Relaxed structures: HfMn on amorphous SiO2

The learned potential PET-MAD made the oxide and the electrode by melting and quenching. DFT then relaxed the atoms toward forces of 0.1 eV/Å.

A periodic stack of oxide and electrode (Hf35Mn35O68Si34), relaxed in r2SCAN:
172
Lattice="10.5 0 0 0 10.5 0 0 0 25.9693" pbc="T T T"
O 3.71 2.204 0.087
O 8.558 9.04 0.05
Si 1.789 7.775 0.153
O 6.094 8.018 0.272
O 1.306 6.26 0.526
Si 4.664 8.811 0.477
O 7.951 3.586 0.629
Si 2.574 2.969 0.94
Si 7.525 8.259 1.024
O 6.117 1.739 1.102
O 1.404 8.844 1.306
O 8.361 6.943 1.572
Si 7.428 2.463 1.719
O 1.635 1.941 1.758
O 3.27 3.976 2.015
O 8.545 1.327 2.067
O 4.458 8.965 2.08
O 7.081 8.953 2.426
Si 1.206 9.285 2.866
O 10.139 9.795 2.905
O 7.023 3.144 3.146
Si 8.616 6.622 3.13
Si 5.624 9.153 3.18
Si 9.295 0.628 3.343
Si 1.493 1.633 3.343
O 2.027 0.084 3.449
Si 3.252 4.037 3.643
O 9.754 5.477 3.583
O 5.715 0.17 3.719
O 1.734 8.008 3.727
O 10.452 1.668 3.851
O 7.23 6.212 3.884
O 2.296 2.799 4.144
O 2.779 5.515 4.11
O 4.709 3.721 4.247
O 9.305 7.69 4.218
O 5.351 8.194 4.425
O 8.243 0.353 4.553
Si 6.21 3.238 4.555
Si 2.352 6.936 4.805
Si 6.666 0.368 5.034
Si 9.989 6.383 4.973
O 6.301 1.894 5.468
Si 7.271 5.843 5.472
O 6.863 4.304 5.581
O 0.94 6.53 5.64
O 3.453 7.519 5.812
O 8.841 5.913 6.08
Si 5.127 8.269 6.108
O 6.295 9.757 6.148
O 6.262 6.773 6.36
Hf 5.734 6.501 8.475
Hf 8.983 1.263 8.717
Hf 9.299 4.73 8.784
Hf 0.833 8.009 8.789
Hf 5.578 1.947 9.214
Hf 2.135 4.833 9.209
Hf 4.508 9.256 9.153
Hf 7.936 8.733 9.513
Hf 2.035 0.991 9.568
Mn 6.998 4.158 9.886
Mn 0.081 2.885 10.017
Mn 4.742 4.362 9.965
Mn 3.66 6.902 10.069
Mn 7.687 6.234 10.271
Mn 9.895 6.559 10.532
Mn 2.174 9.188 10.486
Mn 8.291 2.451 10.613
Mn 7.016 0.441 10.762
Mn 3.236 2.926 10.759
Mn 1.628 7.087 10.873
Mn 4.256 0.673 11.015
Mn 6.128 8.33 10.993
Hf 10.142 10.008 10.982
Mn 0.594 4.765 11.13
Mn 5.597 5.954 11.11
Hf 5.807 2.988 12.13
Hf 8.681 4.556 12.176
Hf 3.124 5.143 12.172
Hf 4.006 8.139 12.219
Hf 0.334 2.249 12.439
Mn 8.019 7.357 12.353
Mn 7.935 9.561 12.411
Mn 5.647 0.018 12.728
Mn 8.12 1.512 12.819
Hf 2.338 10.409 12.811
Mn 2.991 2.478 12.868
Hf 0.115 7.406 13.203
Hf 6.02 5.997 13.628
Mn 6.08 8.664 13.662
Mn 4.674 1.579 13.977
Hf 9.84 10.404 14.136
Hf 1.006 4.51 14.366
Mn 8.946 2.71 14.582
Mn 6.84 3.296 14.7
Mn 8.172 8.258 14.655
Hf 3.143 7.006 14.879
Hf 4.019 4.134 14.98
Hf 8.66 5.587 14.989
Hf 7.1 0.488 15.072
Hf 1.924 1.679 15.236
Mn 1.416 9.434 15.379
Hf 4.16 9.857 15.402
Mn 10.001 8.121 15.717
Mn 6.215 8.22 16.036
Mn 0.416 6.283 16.11
Mn 9.982 1.58 16.207
Mn 5.504 6.188 16.197
Mn 6.673 4.415 16.472
Hf 4.93 2.047 16.669
Mn 1.923 8.116 16.781
Mn 2.442 3.482 16.939
Mn 2.428 5.554 16.864
Hf 10.3 3.972 17.091
Hf 7.995 7.058 17.471
Hf 9.417 9.836 17.52
Hf 7.759 2.291 17.748
Hf 2.06 10.467 17.801
Hf 4.28 7.804 17.914
Hf 6.263 10.022 17.9
Hf 4.597 4.793 18.199
O 0.425 9.712 19.119
O 2.927 0.326 19.739
O 7.324 2.152 19.713
O 4.844 6.669 19.666
Si 4.304 9.753 19.839
Si 7.769 8.636 19.903
O 5.603 0.281 20.202
O 4.143 4.526 20.367
O 2.429 2.68 20.653
O 8.943 9.565 20.709
Si 0.035 9.744 20.729
Si 6.382 1.584 20.871
Si 2.208 1.132 20.986
Si 4.649 5.948 21.086
O 0.674 0.707 21.177
O 6.751 8.403 21.236
O 3.812 9.024 21.244
Si 3.77 3.274 21.347
O 5.152 2.494 21.374
O 0.634 8.776 21.948
O 5.88 5.49 22.095
O 3.424 6.314 22.118
O 3.205 0.868 22.239
O 7.215 1.319 22.258
Si 3.767 9.877 22.625
O 3.333 3.783 22.8
Si 6.516 8.741 22.798
O 5.319 9.848 23.101
Si 3.2 5.285 23.39
O 7.945 9.093 23.444
Si 0.981 9.058 23.538
O 5.963 7.483 23.62
O 2.572 9.431 23.611
Si 5.942 5.889 23.719
Si 7.272 1.799 23.811
O 8.13 3.168 23.947
O 1.745 5.459 24.041
O 10.301 10.05 24.105
O 4.5 5.462 24.368
O 5.784 1.925 24.469
Si 8.764 9.839 24.611
O 7.175 5.379 24.651
O 0.962 7.949 24.72
O 8.082 0.781 24.775
Si 8.289 4.265 25.136
O 9.804 4.9 25.172
Si 0.914 5.098 25.409
O 4.78 10.31 25.82
Si 5.101 1.41 25.858
O 1.564 3.719 25.913
O 3.404 7.955 25.885

A periodic stack of oxide and electrode (Hf35Mn35O68Si34), relaxed in r2SCAN:
172
Lattice="10.5 0 0 0 10.5 0 0 0 26.6278" pbc="T T T"
O 1.599 6.114 0.065
O 3.07 3.989 0.637
O 6.178 9.265 0.642
Si 7.572 8.478 0.71
O 8.747 9.538 1.047
Si 5.006 10.305 1.002
O 0.333 8.111 1.26
Si 1.117 6.718 1.49
O 3.803 9.38 1.594
O 5.64 0.964 1.934
O 7.495 7.325 1.878
Si 10.036 9.315 2.007
Si 3.07 3.341 2.144
O 0.328 0.202 2.249
O 2.35 1.865 2.246
O 0.236 5.584 2.273
O 2.41 7.157 2.365
O 4.969 7.171 2.546
Si 3.656 8.123 2.593
O 4.573 3.19 2.689
Si 0.973 1.46 3.048
O 0.092 2.845 2.979
Si 6.428 7.613 3.049
Si 5.41 1.912 3.234
O 2.25 4.288 3.177
Si 0.629 4.367 3.306
O 9.56 8.768 3.443
O 6.517 9.249 3.426
O 6.716 2.465 4.008
O 3.561 8.832 4.044
O 4.478 0.975 4.216
O 1.209 1.02 4.623
O 6.691 7.241 4.637
O 0.127 4.735 4.781
Si 4.118 10.076 4.881
Si 9.606 8.545 5.035
Si 6.791 8.859 5.01
O 8.022 4.574 5.192
O 9.465 6.972 5.295
Si 7.045 3.247 5.451
Si 9.384 5.371 5.612
O 0.457 9.214 5.607
O 8.223 9.261 5.623
O 5.472 9.537 5.729
Si 1.35 0.042 5.953
O 3 10.235 6.047
O 5.634 3.584 6.139
O 7.905 2.248 6.41
O 9.667 5.33 7.211
O 1.048 0.495 7.47
Hf 4.736 9.563 7.845
Si 7.56 1.779 8.04
Hf 4.924 3.042 7.976
Hf 10.317 6.977 8.663
Hf 9.219 3.944 8.773
Mn 0.3 9.519 8.942
Hf 8.125 9.768 8.941
Mn 9.92 1.447 9.116
Mn 5.741 0.787 9.198
Hf 2.446 1.004 9.175
Hf 6.969 6.303 9.172
Hf 3.684 6.846 9.525
Mn 5.915 8.517 9.73
Mn 6.806 3.361 9.768
Mn 3.024 3.868 9.896
Mn 0.978 2.956 9.974
Mn 5.099 4.692 9.984
Mn 1.918 8.736 10.138
Mn 4.144 9.695 10.189
Mn 8.143 1.591 10.452
Mn 9.071 5.599 10.611
Hf 1.111 5.617 11.011
Hf 0.072 0.184 11.19
Hf 4.839 2.185 11.245
Hf 8.949 7.972 11.229
Hf 6.755 10.138 11.749
Mn 2.061 2.508 11.786
Hf 5.684 7.368 11.915
Mn 2.64 7.668 11.892
Hf 9.756 3.111 11.987
Hf 6.98 4.636 12.006
Hf 3.842 5.019 12.276
Mn 7.156 2.059 12.44
Hf 3.193 10.25 12.414
Mn 1.015 1.294 13.428
Hf 9.478 5.885 13.401
Mn 1.901 6.653 13.57
Mn 3.299 2.3 13.713
Mn 5.219 3.228 13.876
Hf 0.653 8.877 13.882
Hf 8.933 0.677 13.987
Hf 1.606 4.206 14.108
Mn 7.643 3.39 14.268
Mn 6.085 5.686 14.296
Hf 7.427 8.098 14.427
Hf 4.114 7.938 14.544
Hf 5.689 0.791 14.618
Mn 2.622 0.334 14.927
Mn 9.681 3.59 14.872
Mn 4.135 5.018 14.87
Mn 0.804 2.196 15.378
Mn 0.112 6.332 15.616
Mn 5.965 3.723 15.952
Mn 2.192 6.277 16.019
Mn 9.391 8.397 16.009
Mn 2.023 8.448 16.116
Mn 7.761 10.075 16.12
Hf 8.209 5.419 16.286
Hf 3.553 2.51 16.427
Mn 5.78 6.448 16.389
Mn 5.766 9.191 16.384
Mn 3.8 10.087 16.39
Hf 0.29 0.007 16.517
Hf 8.149 2.265 16.584
Mn 3.626 5.106 16.953
Hf 0.699 4.091 17.093
Hf 3.902 7.63 17.693
Hf 0.345 7.471 17.82
Hf 7.359 8.004 17.785
Hf 5.839 0.61 18.004
Hf 5.8 4.609 18.257
O 0.45 3.232 19.143
O 6.355 10.113 19.774
Si 4.415 2.209 19.892
O 2.766 2.243 20.005
O 0.753 0.49 20.09
Si 1.223 2.058 20.157
O 6.384 5.668 20.297
O 0.39 8.164 20.279
Si 10.432 4.067 20.514
O 4.871 3.697 20.633
O 8.826 4.155 20.552
O 0.554 5.537 20.88
Si 0.721 9.657 21.031
Si 7.84 5.334 21.053
O 8.724 6.683 21.138
O 4.74 1.21 21.192
Si 5.74 10.435 21.214
Si 10.334 6.938 21.276
O 0.592 2.896 21.431
Si 5.54 4.817 21.549
O 4.816 9.184 21.795
O 2.13 9.46 21.797
O 9.916 9.783 22.002
O 6.909 0.293 22.318
O 7.002 4.675 22.318
O 4.5 5.499 22.55
Si 3.463 9.132 22.689
O 0.066 7.461 22.807
Si 9.647 8.761 23.258
O 3.327 7.654 23.364
O 8.152 8.153 23.407
O 0.375 1.708 23.689
Si 6.822 0.551 23.909
Si 4.281 6.444 23.867
O 3.555 10.184 23.898
O 5.521 1.484 24.264
O 5.746 7.061 24.281
O 8.274 1.083 24.479
Si 6.972 8.103 24.533
O 10.063 9.677 24.539
O 6.433 9.625 24.603
Si 9.882 0.814 24.678
Si 4.089 0.894 24.817
O 2.846 1.93 24.862
Si 1.271 2.297 24.963
O 3.555 5.55 25.036
O 1.365 3.902 25.255
O 7.729 7.728 25.918
O 0.224 1.442 25.982
Si 2.429 4.879 26.043
O 4.352 0.466 26.334

A periodic stack of oxide and electrode (Hf35Mn35O68Si34), relaxed in r2SCAN:
172
Lattice="10.5 0 0 0 10.5 0 0 0 27.1774" pbc="T T T"
Si 2.514 5.981 0.144
O 0.25 2.576 0.425
O 0.957 6.05 0.648
Si 1.043 10.06 0.571
Si 10.335 7.228 0.688
O 0.618 8.592 1.03
O 5.881 9.345 1.107
Si 3.529 3.474 1.21
O 3.382 5.098 1.202
O 1.114 0.546 1.849
O 9.144 7.157 1.788
Si 0.844 2.148 1.886
O 2.259 2.902 2.044
O 4.856 2.944 1.969
O 6.627 1.023 2.521
Si 6.271 9.925 2.55
O 7.617 9.089 3.041
Si 5.766 2.28 3.136
O 10.287 2.477 3.068
Si 8.732 7.902 3.166
O 4.87 9.787 3.405
O 6.658 3.452 3.825
O 10.165 8.303 3.885
O 8.117 6.741 4.109
O 4.934 1.617 4.368
O 9.871 4.662 4.431
Si 4.095 0.231 4.517
O 2.561 0.863 4.606
Si 9.988 3.035 4.561
O 1.764 6.522 4.585
Si 0.626 7.644 5.019
Si 8.919 5.779 5.116
O 8.57 2.583 5.272
Si 7.198 3.506 5.373
O 0.738 2.597 5.482
O 3.958 4.905 5.569
Si 2.768 5.979 5.779
O 1.458 8.783 5.778
O 4.062 9.785 5.822
Si 2.031 1.699 5.917
O 7.746 4.98 5.904
O 9.976 6.769 5.968
O 5.942 3.183 6.348
O 3.517 7.303 6.417
O 3.175 2.731 6.503
Si 2.916 8.893 6.649
Si 4.5 3.907 6.885
O 1.742 5.538 6.994
O 1.589 0.819 7.216
Hf 2.12 3.837 8.275
Hf 10.463 6.21 8.289
Hf 3.224 6.942 8.656
Hf 0.315 1.132 8.909
Hf 6.934 6.18 8.941
Hf 2.906 10.137 9.034
Hf 5.244 1.872 9.126
Mn 4.369 4.385 9.217
Hf 7.991 9.365 9.434
Mn 0.032 3.587 9.81
Mn 5.264 8.697 9.841
Mn 8.986 4.97 10.175
Mn 6.184 4.226 10.314
Mn 9.008 7.15 10.273
Hf 8.15 2.184 10.429
Mn 5.012 6.662 10.383
Hf 0.662 8.44 10.389
Hf 1.606 5.487 10.75
Mn 4.54 0.132 10.873
Hf 2.546 2.519 10.947
Mn 6.679 0.031 11.184
Mn 1.724 0.084 11.395
Mn 10.418 1.424 11.376
Hf 3.504 8.301 11.688
Hf 6.896 7.71 11.919
Hf 5.534 2.434 12.021
Mn 10.335 3.586 12.035
Hf 9.048 9.854 12.221
Hf 7.607 4.726 12.385
Hf 4.322 5.124 12.51
Hf 9.986 6.613 12.727
Mn 3.252 0.593 12.868
Mn 2.224 6.58 13.076
Mn 1.478 4.282 13.283
Hf 5.786 10.281 13.576
Hf 0.789 1.582 13.716
Hf 8.075 1.887 13.713
Mn 3.078 2.708 13.667
Hf 1.27 8.959 13.732
Mn 6.046 6.114 14.408
Mn 8.963 8.679 14.499
Mn 4.922 2.361 14.638
Mn 6.358 3.963 14.569
Mn 8.124 6.584 14.847
Hf 3.991 7.781 14.784
Hf 9.61 4.326 14.909
Mn 6.705 8.321 14.911
Mn 1.449 6.071 14.966
Hf 3.162 0.208 15.529
Hf 3.808 4.881 15.54
Mn 7.946 10.438 15.522
Mn 10.285 7.191 15.638
Mn 9.908 1.678 15.792
Mn 1.329 3.298 15.769
Mn 10.432 10.054 15.794
Mn 5.858 1.135 16.031
Mn 7.632 2.417 16.321
Mn 3.273 2.617 16.274
Mn 5.698 9.412 16.368
Mn 7.324 4.627 16.466
Hf 1.678 8.412 16.777
Mn 8.917 5.962 16.994
Hf 6.049 6.811 16.993
Hf 1.22 5.227 17.258
Hf 8.648 8.719 17.267
Hf 1.043 1.166 17.606
Mn 8.918 0.865 17.668
Hf 5.465 3.228 17.711
Hf 9.338 3.444 18.091
Hf 6.589 0.369 18.346
O 5.894 2.248 19.548
Si 9.078 0.928 19.802
O 9.688 3.589 20.086
O 10.397 0.374 20.676
O 7.96 1.428 20.978
Si 6.382 1.841 21.047
O 0.193 8.143 20.965
O 0.677 5.471 21.197
O 5.534 0.45 21.316
Si 10.121 4.22 21.47
Si 10.443 9.604 21.673
Si 0.718 6.918 21.916
O 6.047 2.855 22.293
O 8.941 9.539 22.266
O 8.877 4.853 22.351
O 2.199 7.356 22.429
O 0.334 3.143 22.488
O 3.833 9.391 22.69
O 1.166 9.755 22.749
Si 5.136 10.319 22.768
O 10.272 6.845 23.245
Si 2.417 8.787 23.178
O 6.433 9.458 23.251
Si 8.007 9.774 23.537
O 4.809 1.092 23.74
Si 9.312 5.62 23.722
Si 5.443 2.602 23.8
O 8.103 0.791 24.087
Si 0.488 3.236 24.101
O 4.441 3.753 24.331
O 2.032 3.223 24.511
O 10.192 4.569 24.601
O 8.095 6.228 24.598
O 8.595 8.826 24.683
O 2.406 8.576 24.78
O 10.431 1.98 24.93
O 6.537 2.586 24.992
Si 3.216 3.82 25.398
Si 7.43 1.339 25.462
Si 8.29 7.529 25.559
O 2.741 5.301 25.859
O 4.696 9.05 25.914
O 6.687 0.097 26.156
Si 3.15 8.766 26.199
O 9.601 7.238 26.442
O 6.986 7.888 26.44
Si 10.039 1.673 26.455
O 8.454 1.899 26.566
O 10.409 0.123 26.74
Si 6.087 9.216 26.699
O 3.532 3.019 26.804
O 2.477 10.002 27.003
O 3.061 7.48 27.17

A periodic stack of oxide and electrode (Hf35Mn35O68Si34), relaxed in r2SCAN:
172
Lattice="10.5 0 0 0 10.5 0 0 0 26.4893" pbc="T T T"
Si 7.338 4.187 0.02
O 3.356 8.841 0.292
O 10.452 2.977 0.464
Si 4.579 5.507 0.528
O 6.97 2.801 0.771
O 8.591 4.846 0.802
O 2.463 2.419 0.932
O 8.279 9.154 1.188
O 0.666 5.341 1.306
Si 9.98 4.242 1.356
O 4.165 4.274 1.458
O 4.505 6.811 1.487
Si 3.452 8.016 1.712
O 4.832 1.765 1.896
Si 3.618 2.858 1.943
O 1.983 7.465 2.091
Si 6.34 2.288 2.153
O 9.801 7.296 2.326
Si 0.725 6.536 2.406
Si 9.181 8.775 2.485
O 10.47 9.752 2.61
O 7.329 1.197 2.841
O 9.764 3.888 2.939
O 3.944 8.911 2.953
O 6.146 3.541 3.225
O 3.096 3.048 3.456
O 1.588 0.991 3.734
O 8.281 8.963 3.821
O 0.808 5.806 3.864
Si 0.385 10.451 4.019
Si 8.096 1.238 4.289
Si 10.473 4.476 4.286
O 9.616 0.888 4.376
Si 2.137 2.297 4.518
Si 4.483 9.087 4.461
O 4.672 0.194 4.684
O 5.901 8.348 4.671
O 8.025 2.774 4.788
Si 6.581 3.472 4.763
O 0.934 3.346 4.931
O 7.999 6.746 5.053
Si 7.476 8.266 5.069
O 0.669 9.433 5.208
O 7.165 0.448 5.368
O 9.495 4.799 5.563
O 3.447 8.576 5.61
O 5.615 2.503 5.725
O 6.664 4.756 5.705
Si 5.632 0.845 5.788
O 2.829 1.911 5.898
Si 8.092 5.633 6.26
O 7.725 8.768 6.601
Si 3.654 7.854 7.144
Hf 1.218 9.316 7.141
O 5.5 0.285 7.285
Hf 10.073 3.95 7.543
Hf 2.304 2.009 7.813
Hf 6.362 3.511 7.765
Hf 7.527 10.206 8.139
Mn 8.305 7.666 8.234
Mn 10.312 0.786 8.487
Mn 8.104 5.489 8.517
Hf 5.458 6.562 8.528
Mn 8.476 2.265 8.632
Mn 2.392 7.629 8.963
Mn 10.171 8.99 9.042
Hf 4.612 0.472 9.225
Mn 1.622 4.293 9.214
Mn 4.056 3.524 9.257
Hf 0.064 6.457 9.548
Mn 0.556 2.34 9.785
Mn 3.23 5.73 10.034
Mn 6.255 8.471 9.996
Mn 6.834 2.049 10.074
Mn 3.989 8.366 10.084
Hf 1.792 10.194 10.321
Mn 8.52 8.478 10.446
Mn 2.794 2.384 10.461
Hf 9.027 3.911 10.532
Mn 7.59 6.464 10.469
Hf 5.994 4.503 10.635
Hf 9.284 0.588 10.76
Mn 5.038 2.168 11.32
Mn 1.315 4.535 11.329
Mn 4.812 6.823 11.342
Hf 6.584 10.405 11.493
Mn 3.473 4.446 11.833
Hf 1.997 7.165 12.065
Mn 9.838 8.744 12.062
Mn 7.405 2.408 12.212
Hf 0.241 2.432 12.491
Hf 9.594 6.077 12.571
Hf 7.007 7.769 12.737
Hf 4.181 9.219 12.825
Hf 3.125 1.867 12.937
Mn 6.97 5.128 12.911
Mn 5.492 3.603 13.26
Hf 1.25 10.057 13.534
Mn 5.773 1.271 13.766
Hf 8.647 0.477 13.904
Hf 4.47 6.089 14.003
Hf 1.57 4.595 14.051
Mn 9.244 8.511 14.188
Hf 8.501 3.513 14.336
Mn 6.46 9.729 14.485
Mn 0.612 7.222 14.582
Mn 4.001 0.363 14.849
Mn 1.355 1.989 15.038
Mn 2.463 8.267 15.057
Hf 7.855 6.357 15.219
Mn 6.208 4.067 15.381
Hf 3.915 2.971 15.521
Mn 0.135 9.473 15.645
Mn 10.101 4.767 15.849
Mn 2.414 6.169 15.783
Hf 4.783 8.615 15.931
Hf 6.616 1.545 16.102
Hf 8.176 9.306 16.389
Hf 9.765 1.738 16.476
Hf 2.227 0.203 16.572
Hf 0.073 6.96 16.925
Hf 1.631 3.814 17.14
Hf 4.751 5.356 17.125
Hf 7.875 4.268 17.354
O 6.296 5.148 18.626
O 2.002 3.142 19.424
Si 3.27 4.493 19.454
O 7.421 3.486 20.143
Si 6.146 4.576 20.138
O 4.634 4.004 20.351
O 10.053 3.858 20.477
O 2.125 5.191 20.549
Si 1.188 3.855 20.698
Si 8.735 3.041 21.019
O 9.112 1.45 21.053
O 6.384 5.742 21.253
O 8.361 7.477 21.298
O 10.367 9.549 21.258
Si 9.635 0.314 22.078
Si 9.394 8.47 22.051
O 1.351 3.234 22.205
Si 7.232 6.712 22.217
O 8.302 3.364 22.528
O 8.549 9.743 22.727
O 6.409 7.876 23.001
O 10.181 7.526 23.104
O 10.45 0.913 23.36
O 7.948 5.83 23.363
O 2.232 5.297 23.497
Si 1.225 4.034 23.617
Si 8.588 4.395 23.725
O 10.19 4.499 23.869
O 3.018 7.694 24.309
Si 6.064 8.632 24.391
O 4.733 9.634 24.37
O 0.82 9.224 24.626
Si 0.074 7.788 24.661
Si 0.202 0.195 24.821
Si 2.458 6.257 24.765
O 1.716 3.306 24.965
O 7.842 3.826 25.023
O 7.185 9.409 25.203
O 0.972 6.628 25.318
Si 3.965 8.528 25.312
O 5.336 7.6 25.446
O 9.266 7.919 25.593
O 9.354 0.088 25.7
O 1.254 0.968 25.725
O 3.431 5.611 25.87
Si 8.506 9.269 26.085
Si 1.345 2.459 26.291
O 6.07 5.179 26.476

A periodic stack of oxide and electrode (Hf35Mn35O68Si34), relaxed in r2SCAN:
172
Lattice="10.5 0 0 0 10.5 0 0 0 26.8881" pbc="T T T"
O 1.432 1.662 0.08
Si 0.475 2.991 0.179
O 4.861 7.871 0.466
O 1 4.454 0.562
O 0.974 9.577 0.61
O 7.198 9.743 0.72
O 0.48 7.004 1.134
O 9.754 2.702 1.241
Si 5.608 4.964 1.208
O 6.877 6.028 1.431
O 4.203 5.673 1.592
Si 1.207 8.349 1.659
Si 4.185 7.298 1.806
O 2.742 7.968 1.903
O 9.231 10.285 2.223
Si 7.668 9.866 2.28
O 6.151 4.029 2.466
Si 9.66 3.327 2.73
O 8.803 4.677 2.798
Si 7.294 5.189 2.792
O 1.036 0.957 3.111
O 7.466 8.498 3.137
O 0.646 8.823 3.105
O 6.891 0.466 3.172
O 0.691 3.622 3.172
O 4.985 7.68 3.159
Si 10.433 10.254 3.306
O 9.107 2.262 3.812
Si 1.377 2.356 3.9
O 2.91 2.7 4.018
Si 6.383 7.637 3.987
O 6.993 6.119 4.073
O 4.745 1.005 4.431
Si 6.345 0.936 4.624
O 9.796 10.478 4.797
O 6.868 2.422 4.977
Si 9.645 1.562 5.182
Si 3.915 2.171 5.152
O 0.664 2.191 5.378
O 6.142 7.99 5.551
O 4.698 3.482 5.746
O 6.627 10.467 5.938
Si 6.394 3.548 6.157
O 3.223 1.619 6.493
O 8.997 1.865 6.595
Si 5.826 9.15 6.886
Hf 6.603 6.308 7.266
O 6.298 2.434 7.475
Hf 2.513 7.272 7.544
Mn 0.266 9.371 7.581
Hf 2.628 0.176 7.889
Hf 7.705 0.811 7.932
Hf 0.255 2.332 7.938
Hf 3.9 3.25 7.925
Hf 9.872 5.979 8.124
Mn 4.277 8.773 8.606
Hf 8.569 8.544 8.967
Mn 0.783 8.118 9.142
Mn 6.234 8.505 9.111
Mn 10.335 0.116 9.2
Hf 6.671 3.648 9.234
Hf 1.779 4.905 9.421
Mn 7.695 6.096 9.374
Hf 4.795 5.963 9.731
Mn 2.655 2.267 9.794
Hf 5.01 0.682 10.191
Mn 8.585 1.198 10.218
Hf 9.4 3.678 10.181
Mn 2.715 7.463 10.155
Mn 0.764 1.796 10.44
Hf 2.226 10.073 10.816
Hf 9.612 6.631 11.141
Mn 4.572 8.325 11.126
Mn 10.069 9.559 11.212
Mn 6.712 7.176 11.272
Hf 4.339 3.46 11.422
Mn 6.751 5.051 11.448
Mn 7.099 2.247 11.491
Hf 7.352 9.818 11.655
Mn 2.626 6.374 11.93
Mn 1.044 8.109 11.948
Hf 1.206 4.061 12.085
Mn 4.316 9.988 12.477
Hf 9.93 1.358 12.619
Hf 8.723 4.223 13.003
Mn 5.393 1.175 13.07
Hf 2.555 1.646 13.079
Hf 4.973 5.727 13.301
Mn 5.655 8.375 13.312
Mn 6.444 3.145 13.445
Mn 1.662 9.494 13.466
Mn 3.24 7.995 13.644
Mn 7.672 1.273 13.865
Hf 0.528 6.438 13.913
Hf 7.69 6.899 14.032
Hf 9.477 9.197 13.956
Mn 2.654 4.328 14.291
Mn 4.439 2.894 14.524
Mn 6.678 9.739 14.534
Mn 0.641 3.418 14.674
Mn 1.027 0.574 14.86
Mn 8.749 2.768 15.011
Mn 2.954 6.383 15.025
Hf 3.975 10.282 15.041
Mn 6.795 4.625 15.308
Mn 9.39 5.007 15.546
Hf 5.196 7.518 15.835
Hf 6.336 1.677 15.928
Mn 9.6 7.097 15.995
Hf 1.348 8.599 15.953
Hf 9.454 0.761 16.179
Hf 2.404 2.258 16.165
Hf 4.575 4.577 16.399
Mn 7.381 6.302 16.505
Hf 1.229 5.413 16.668
Hf 7.727 8.881 16.703
Hf 8.143 3.888 17.346
O 8.817 4.173 19.483
O 0.75 5.471 19.747
O 0.762 2.708 19.837
Si 10.421 4.079 20.066
O 1.952 0.306 20.796
O 1.992 7.939 20.827
Si 1.422 6.386 21.003
Si 1.055 1.663 21.091
Si 8.26 4.481 21.082
O 9.077 8.535 21.182
O 10.059 0.951 21.327
O 8.126 6.066 21.34
O 2.548 5.311 21.504
O 6.952 3.683 21.555
O 9.761 4.016 21.597
Si 1.878 9.388 21.647
Si 9.552 9.967 21.87
O 0.178 6.556 22.006
Si 9.162 7.129 22.028
O 1.852 2.709 22.155
O 4.377 3.482 22.354
Si 2.835 4.023 22.486
O 0.467 9.43 22.491
O 8.185 10.241 22.681
Si 5.93 3.195 22.753
O 2.955 9.559 22.851
O 6.24 1.609 23.041
O 8.798 7.209 23.604
Si 7.537 0.838 23.652
O 8.723 1.933 23.874
O 2.659 4.78 23.95
O 6.283 4.02 24.088
O 2.074 7.527 24.094
Si 2.488 9.108 24.348
Si 2.841 6.213 24.716
O 4.408 6.627 24.925
O 1.415 10.139 25.027
O 7.314 0.158 25.113
Si 8.829 6.828 25.181
O 6.274 8.412 25.344
Si 9.099 2.155 25.424
O 3.744 9.134 25.359
O 7.716 5.678 25.49
O 10.349 3.162 25.576
Si 6.918 4.267 25.55
O 10.223 6.159 25.677
Si 4.804 7.978 25.755
O 8.678 8.274 25.949
O 7.811 2.979 26.022
O 9.713 0.736 26.07
Si 7.418 9.312 26.051
O 2.285 6.183 26.228
Si 0.769 0.252 26.397
O 5.681 4.353 26.616
Si 0.819 5.947 26.846
